Relaxed structures: Al0.8125Ga0.1875Sb/In0.0625Al0.9375Sb on In0.0625Al0.9375Sb(001)

Each layer is strained to the substrate's lattice, and an alloy is one quasirandom cell.

A superlattice of the two layers (Al41Ga5In2Sb48), relaxed in r2SCAN:
96
Lattice="8.7497 0 0 0 8.7497 0 0 0 36.9409" pbc="T T T"
Ga 4.377 4.378 0.796
Al 8.748 4.378 0.756
Al 4.377 8.746 0.763
Al 8.748 8.747 0.757
Sb 2.188 0 2.292
Sb 2.185 4.374 2.295
Sb 6.564 4.381 2.301
Sb 6.562 8.743 2.298
Al 2.189 2.189 3.825
Al 6.561 2.188 3.829
Al 2.188 6.56 3.823
Ga 6.56 6.56 3.824
Sb 8.742 6.562 5.348
Sb 0 2.187 5.355
Sb 4.374 2.193 5.361
Sb 4.382 6.557 5.354
Ga 4.378 4.377 6.881
Al 8.747 4.376 6.881
Al 4.378 8.748 6.887
Al 8.747 8.748 6.884
Sb 6.562 0 8.42
Sb 2.194 4.376 8.408
Sb 6.555 4.374 8.411
Sb 2.188 8.747 8.416
Al 2.19 2.189 9.946
Al 6.56 2.19 9.947
Al 2.19 6.56 9.946
Al 6.56 6.56 9.947
Sb 4.376 2.185 11.481
Sb 8.748 2.187 11.482
Sb 0 6.562 11.478
Sb 4.375 6.563 11.477
Al -0.001 4.378 13.012
Ga 4.376 4.377 12.984
Al 4.376 8.746 13.021
Al 8.749 8.747 13.021
Sb 2.212 4.375 14.517
Sb 6.537 4.379 14.522
Sb 2.189 0 14.555
Sb 6.561 8.743 14.56
Al 2.209 2.203 16.068
Al 6.541 2.202 16.071
Al 2.208 6.547 16.065
Ga 6.541 6.545 16.064
Sb 8.742 6.475 17.546
Sb 4.375 2.189 17.639
Sb 0 2.278 17.553
Sb 4.382 6.561 17.63
Al 4.378 4.377 19.177
Al 8.746 4.378 19.174
Al 4.379 8.748 19.173
In 8.747 8.749 19.172
Sb 2.187 4.379 20.716
Sb 6.563 4.376 20.721
Sb 6.479 0 20.795
Sb 2.272 8.748 20.79
Al 2.2 2.204 22.281
Al 6.551 2.204 22.286
Al 2.199 6.547 22.285
Al 6.551 6.547 22.286
Sb 0.002 2.188 23.808
Sb 4.374 2.198 23.828
Sb 0.001 6.562 23.81
Sb 4.375 6.553 23.83
Al 0.001 0.001 25.352
Al 4.375 0.001 25.356
Al 0.001 4.375 25.351
Al 4.375 4.375 25.355
Sb 2.187 0 26.897
Sb 6.563 0 26.896
Sb 2.197 4.375 26.879
Sb 6.554 4.375 26.879
Al 2.203 2.198 28.423
Al 6.547 2.198 28.423
Al 2.203 6.552 28.423
Al 6.547 6.552 28.423
Sb 0 2.269 29.916
Sb 0 6.481 29.916
Sb 4.375 2.187 29.987
Sb 4.375 6.563 29.988
In 0 0 31.542
Al 4.374 0 31.532
Al 0 4.374 31.532
Al 4.375 4.374 31.529
Sb 2.189 4.373 33.073
Sb 6.561 4.374 33.071
Sb 2.277 0.001 33.16
Sb 6.472 0 33.158
Al 2.203 2.21 34.649
Al 6.546 2.21 34.644
Al 2.204 6.54 34.643
Al 6.546 6.54 34.643
Sb 4.378 2.213 36.201
Sb 8.747 2.189 36.161
Sb 4.375 6.535 36.195
Sb 0 6.561 36.156
